Relaxed structures: Ag(111) on C-ended WC(0001) (tungsten carbide structure)

The metal film is strained to fit the substrate, and the learned potential PET-MAD placed it. DFT then relaxed the substrate's upper half and the film's two nearest planes, with the rest of the film rigid.

The substrate's slab alone (21 C and 21 W atoms), relaxed in r2SCAN+rVV10:
42
Lattice="-5.8134 -5.0345 0 1.4534 -7.5518 0 0 0 26.8721" pbc="T T F"
W -2.907 -10.07 5.5
W -4.36 -7.552 5.5
W -1.454 -7.552 5.5
W -2.907 -5.035 5.5
W 0 -5.035 5.5
W -1.454 -2.518 5.5
W 0 -0.001 5.5
C -4.36 -10.908 6.859
C -2.907 -8.391 6.859
C 0 -8.391 6.859
C -4.36 -5.874 6.859
C -1.454 -5.874 6.859
C -2.907 -3.357 6.859
C 0 -3.357 6.859
W -2.907 -10.069 8.296
W -4.36 -7.552 8.296
W -1.453 -7.552 8.296
W -2.907 -5.035 8.296
W 0 -5.035 8.296
W -1.453 -2.517 8.296
W 0 0 8.296
C -4.36 -10.907 9.666
C -2.907 -8.39 9.666
C 0 -8.39 9.666
C -4.36 -5.873 9.666
C -1.454 -5.873 9.666
C -2.907 -3.355 9.666
C 0 -3.355 9.666
W -2.908 -10.07 11.188
W -4.361 -7.552 11.188
W -1.454 -7.552 11.188
W -2.908 -5.035 11.188
W -0.001 -5.035 11.188
W -1.454 -2.518 11.188
W -0.001 -0.001 11.188
C -4.362 -10.911 12.274
C -2.909 -8.394 12.274
C -0.002 -8.394 12.274
C -4.362 -5.876 12.274
C -1.456 -5.876 12.274
C -2.909 -3.359 12.274
C -0.002 -3.359 12.274

The strained film alone (28 Ag atoms), relaxed in r2SCAN+rVV10:
28
Lattice="-5.8134 -5.0345 0 1.4534 -7.5518 0 0 0 26.8721" pbc="T T F"
Ag -2.555 -8.909 14.595
Ag 0.144 -7.83 14.595
Ag -4.839 -7.111 14.595
Ag -2.14 -6.032 14.595
Ag 0.559 -4.953 14.595
Ag -4.424 -4.234 14.595
Ag -1.725 -3.155 14.595
Ag -3.6 -10.223 16.92
Ag -0.901 -9.145 16.92
Ag -3.185 -7.347 16.92
Ag -0.486 -6.268 16.92
Ag -5.469 -5.548 16.92
Ag -2.77 -4.47 16.92
Ag -0.07 -3.391 16.92
Ag -1.959 -10.455 19.231
Ag -4.242 -8.657 19.231
Ag -1.543 -7.578 19.231
Ag 1.156 -6.499 19.231
Ag -3.827 -5.78 19.231
Ag -1.128 -4.701 19.231
Ag -0.713 -1.824 19.231
Ag -2.581 -8.896 21.584
Ag 0.118 -7.818 21.584
Ag -4.865 -7.098 21.584
Ag -2.166 -6.02 21.584
Ag 0.533 -4.941 21.584
Ag -4.45 -4.221 21.584
Ag -1.751 -3.143 21.584
